Relaxed structures: Pnma Sr2Sn(100) on I-4 ZnGa2S4(100)

1 cell of Sr2Sn(100) on 1 of ZnGa2S4(100), with [010] along [010]; the film is strained by +2.6% and −1.3% in the plane and −0.9% along its normal. The learned potential PET-MAD placed the film on the substrate, for up to three pairs of terminations. DFT then relaxed up to 6 Å on each side of the interface, with the rest of the substrate held and the rest of the film rigid, and the same atoms of each slab alone.

The interface (14 Ga, 28 S, 12 Sn, 24 Sr and 7 Zn atoms), relaxed in r2SCAN+rVV10:
85
Lattice="5.2788 0 0 0 10.3367 0 0 0 57.6" pbc="T T F"
S 1.373 1.212 6.972
S 3.924 3.956 7.085
Ga 2.604 2.518 8.213
Zn 0.304 0.399 8.696
Ga 4.95 4.748 8.808
S 3.95 6.545 9.725
S 3.9 1.396 9.832
S 1.371 3.785 9.817
S 1.383 8.983 9.769
Ga 0.016 7.769 11.125
Ga 2.666 10.332 11.116
Zn 2.616 5.214 11.151
S 1.312 1.339 12.389
S 4.01 3.832 12.428
S 1.33 6.544 12.524
S 3.907 8.981 12.462
Zn 0 0 13.767
Ga 2.639 2.584 13.767
Ga 0 5.168 13.767
S 3.942 6.524 15.027
S 3.976 1.356 15.147
S 1.26 3.813 15.104
S 1.38 8.981 15.07
Ga 2.639 0 16.407
Zn 2.639 5.168 16.407
Ga 0 7.753 16.407
S 1.302 1.356 17.666
S 4.019 3.813 17.709
S 3.899 8.981 17.744
S 1.337 6.524 17.786
Zn 0 0 19.046
Ga 2.639 2.584 19.046
Ga 0 5.168 19.046
S 1.384 8.928 20.289
S 3.985 1.348 20.418
S 1.28 3.83 20.386
S 3.972 6.466 20.388
Ga 2.597 10.315 21.576
Ga 0.141 7.621 21.692
Zn 2.665 5.085 21.837
S 1.372 1.388 22.881
S 3.963 8.989 22.889
S 4.081 3.763 23.07
S 1.378 6.518 23.212
Zn 4.979 0.406 23.938
Ga 2.624 2.69 24.371
Ga 4.941 5.486 24.751
Sr 3.124 8.231 25.64
S 3.667 1.017 25.667
S 1.294 3.842 25.772
Sr 0.828 1.354 27.392
Sr 3.273 5.172 27.623
Sn 0.662 7.726 27.855
Sn 3.446 2.42 29.467
Sr 3.382 8.992 29.839
Sr 0.796 1.866 31.11
Sr 0.736 5.866 31.053
Sn 3.416 3.84 32.421
Sn 0.774 9.005 32.394
Sr 3.413 0.555 33.175
Sr 3.417 6.882 34.298
Sr 0.777 3.089 34.672
Sr 0.778 9.414 35.8
Sn 3.416 0.961 36.572
Sn 0.779 6.134 36.554
Sr 3.419 4.245 37.326
Sr 3.415 8.257 38.455
Sr 0.776 1.713 38.828
Sr 0.775 5.723 39.951
Sn 3.416 3.84 40.731
Sn 0.774 9.005 40.704
Sr 3.413 0.555 41.485
Sr 3.417 6.882 42.608
Sr 0.777 3.089 42.982
Sr 0.778 9.414 44.11
Sn 3.416 0.961 44.882
Sn 0.779 6.134 44.864
Sr 3.419 4.245 45.636
Sr 3.418 8.272 46.808
Sr 0.781 1.679 47.264
Sr 0.778 5.55 48.228
Sn 3.419 3.777 48.966
Sn 0.776 8.876 49.363
Sr 3.414 0.706 50.134
Sr 3.414 6.916 50.655

The strained slab of Pnma Sr2Sn(100) alone (12 Sn and 24 Sr atoms), relaxed in r2SCAN+rVV10:
36
Lattice="5.2788 0 0 0 10.3367 0 0 0 38.4" pbc="T T F"
Sr 0.784 2.97 7.203
Sr 0.783 9.203 7.701
Sn 3.423 1.023 8.49
Sn 0.784 6.108 8.884
Sr 3.423 4.338 9.61
Sr 3.423 8.22 10.544
Sr 0.784 1.614 11.029
Sr 0.784 5.668 12.217
Sn 0.781 8.926 12.944
Sn 3.423 3.76 12.97
Sr 3.42 0.476 13.725
Sr 3.425 6.803 14.848
Sr 0.785 3.01 15.222
Sr 0.785 9.334 16.35
Sn 3.423 0.882 17.122
Sn 0.786 6.054 17.104
Sr 3.426 4.166 17.876
Sr 3.422 8.177 19.005
Sr 0.783 1.633 19.378
Sr 0.782 5.643 20.5
Sn 3.423 3.76 21.28
Sn 0.781 8.926 21.254
Sr 3.42 0.476 22.035
Sr 3.425 6.803 23.157
Sr 0.785 3.01 23.532
Sr 0.785 9.334 24.66
Sn 3.423 0.882 25.432
Sn 0.786 6.054 25.414
Sr 3.426 4.166 26.186
Sr 3.425 8.192 27.358
Sr 0.789 1.599 27.814
Sr 0.785 5.471 28.777
Sn 3.426 3.698 29.516
Sn 0.783 8.796 29.912
Sr 3.421 0.627 30.683
Sr 3.421 6.837 31.204
